Relaxed structures: Cmcm YSi(001) on P6322 SrTa4O11(11-20)

6 cells of YSi(001) on 1 of SrTa4O11(11-20), with [010] along [1-100]; the film is strained by +2.7% and −3.7% in the plane and +1.5% along its normal. The learned potential PET-MAD placed the film on the substrate, for up to three pairs of terminations. DFT then relaxed up to 6 Å on each side of the interface, with the rest of the substrate held and the rest of the film rigid, and the same atoms of each slab alone.

The slab of P6322 SrTa4O11(11-20) alone (132 O, 12 Sr and 48 Ta atoms), relaxed in r2SCAN+rVV10:
192
Lattice="10.8139 0 0 0 12.3488 0 0 0 33.6" pbc="T T F"
O 3.034 1.446 7.155
O 7.764 10.899 7.165
O 5.403 0.011 7.341
O 7.878 1.893 7.803
O 2.921 10.464 7.796
Ta 7.198 0.058 7.953
Ta 3.606 12.294 7.951
O 10.513 1.784 8.059
O 0.29 10.561 8.059
O 4.677 6.081 8.486
O 6.131 6.282 8.487
Ta 10.812 12.347 8.612
Sr 1.909 3.191 8.694
Sr 8.897 9.162 8.697
O 1.829 5.723 8.917
O 8.98 6.63 8.919
O 1.825 0.331 9.036
Ta 8.982 2.963 9.025
Ta 1.829 9.385 9.023
O 8.982 12.02 9.039
O 10.422 4.271 9.172
O 0.389 8.081 9.174
O 7.725 4.205 9.672
O 3.087 8.144 9.67
O 4.077 0.044 9.813
Ta 0 6.174 9.79
O 6.719 12.306 9.807
Ta 3.485 6.133 10.028
Ta 7.327 6.217 10.024
O 8.927 1.939 10.546
O 3.441 4.222 10.475
O 7.37 8.127 10.476
O 1.886 10.41 10.544
O 0 0.001 10.584
O 5.405 6.172 10.786
Ta 2.024 0.119 11.057
O 2.285 1.959 11.069
O 8.523 10.393 11.071
Ta 8.79 12.232 11.06
Ta 5.405 0 11.326
O 9.541 6.093 11.285
O 1.274 6.252 11.285
O 5.061 1.904 11.493
O 5.751 10.444 11.495
O 7.265 5.723 12.037
O 3.548 6.63 12.037
O 7.214 0.491 12.083
Sr 7.221 3.14 12.119
Ta 3.632 3.153 12.115
Sr 3.59 9.212 12.119
Ta 7.178 9.194 12.116
O 3.598 11.859 12.085
O 1.329 0.021 12.826
O 5.079 4.232 12.763
O 5.731 8.118 12.765
O 9.483 12.33 12.828
O 2.337 4.266 13.038
Ta 5.407 6.174 12.965
O 8.477 8.082 13.038
Ta 1.935 6.174 13.195
Ta 8.879 6.174 13.195
O 8.813 4.266 13.621
O 0 6.174 13.617
O 2 8.082 13.621
O 5.407 0 13.66
O 3.406 1.908 13.655
O 7.407 10.441 13.655
Ta 3.472 0 14.082
Ta 7.342 0 14.082
O 7.744 1.908 14.239
O 3.07 10.441 14.239
Ta 0 0 14.312
O 4.074 6.174 14.43
O 6.74 6.174 14.43
O 10.477 1.908 14.582
O 0.337 10.441 14.582
O 1.802 0.427 15.199
Sr 1.802 3.087 15.199
Ta 9.012 3.087 15.199
O 1.802 5.747 15.199
O 9.012 6.602 15.199
Ta 1.802 9.262 15.199
Sr 9.012 9.262 15.199
O 9.012 11.921 15.199
O 10.477 4.266 15.817
O 0.337 8.082 15.817
O 4.074 0 15.969
O 6.74 0 15.969
Ta 0 6.174 16.086
O 7.744 4.266 16.16
O 3.07 8.082 16.16
Ta 3.472 6.174 16.317
Ta 7.342 6.174 16.317
O 3.406 4.266 16.743
O 5.407 6.174 16.738
O 7.407 8.082 16.743
O 0 0 16.782
O 8.813 1.908 16.777
O 2 10.441 16.777
Ta 1.935 0 17.204
Ta 8.879 0 17.204
Ta 5.407 0 17.434
O 2.337 1.908 17.36
O 8.477 10.441 17.36
O 1.333 6.174 17.551
O 9.481 6.174 17.551
O 5.07 1.908 17.703
O 5.744 10.441 17.703
O 7.209 0.427 18.321
Ta 3.605 3.087 18.321
Sr 7.209 3.087 18.321
O 7.209 5.747 18.321
O 3.605 6.602 18.321
Sr 3.605 9.262 18.321
Ta 7.209 9.262 18.321
O 3.605 11.921 18.321
O 5.07 4.266 18.938
O 5.744 8.082 18.938
O 1.333 0 19.091
O 9.481 0 19.091
Ta 5.407 6.174 19.208
O 2.337 4.266 19.281
O 8.477 8.082 19.281
Ta 1.935 6.174 19.438
Ta 8.879 6.174 19.438
O 5.407 0 19.903
O 3.406 1.908 19.899
O 8.813 4.266 19.865
O 0 6.174 19.86
O 2 8.082 19.865
O 7.407 10.441 19.899
Ta 3.472 0 20.325
Ta 7.342 0 20.325
O 7.685 1.94 20.502
O 3.128 10.408 20.501
Ta 0 0 20.662
O 4.072 6.172 20.677
O 6.74 6.177 20.678
O 10.466 1.941 20.796
O 0.347 10.408 20.796
Ta 9.008 3.01 21.444
O 1.805 5.682 21.421
O 9.007 6.667 21.421
Ta 1.806 9.339 21.444
O 1.81 0.413 21.46
Sr 1.805 2.949 21.464
Sr 9.007 9.4 21.465
O 9.004 11.935 21.46
O 10.463 4.278 22.028
O 0.349 8.071 22.027
O 4.172 0.268 22.115
O 6.644 12.083 22.117
Ta -0.001 6.175 22.208
O 7.698 4.265 22.443
O 3.113 8.083 22.443
Ta 7.441 6.095 22.483
Ta 3.372 6.253 22.483
O 0 0 22.976
O 8.79 1.987 23.044
O 3.44 4.195 22.997
O 5.405 6.173 22.951
O 7.369 8.153 22.995
O 2.024 10.362 23.043
Ta 5.406 0.001 23.617
O 1.332 6.19 23.703
O 9.478 6.159 23.703
Ta 8.953 0.143 23.811
Ta 1.856 12.204 23.812
O 2.262 1.897 24.047
O 8.547 10.45 24.043
O 4.995 1.962 24.253
O 5.816 10.389 24.254
O 7.052 0.488 24.522
Ta 3.552 3.175 24.533
O 7.237 5.867 24.478
O 3.574 6.481 24.478
Ta 7.257 9.174 24.532
O 3.76 11.864 24.521
Sr 7.358 2.942 24.938
Ta 5.405 6.175 24.929
Sr 3.449 9.412 24.943
O 9.541 0.723 25.333
O 1.274 11.615 25.335
O 5.113 4.382 25.466
O 5.696 7.968 25.465
Ta 1.805 6.068 25.588
Ta 9.005 6.282 25.588
O 2.483 4.28 25.794
O 8.326 8.069 25.793
O 10.812 6.175 26.149
O 8.369 4.848 26.444
O 2.442 7.501 26.444
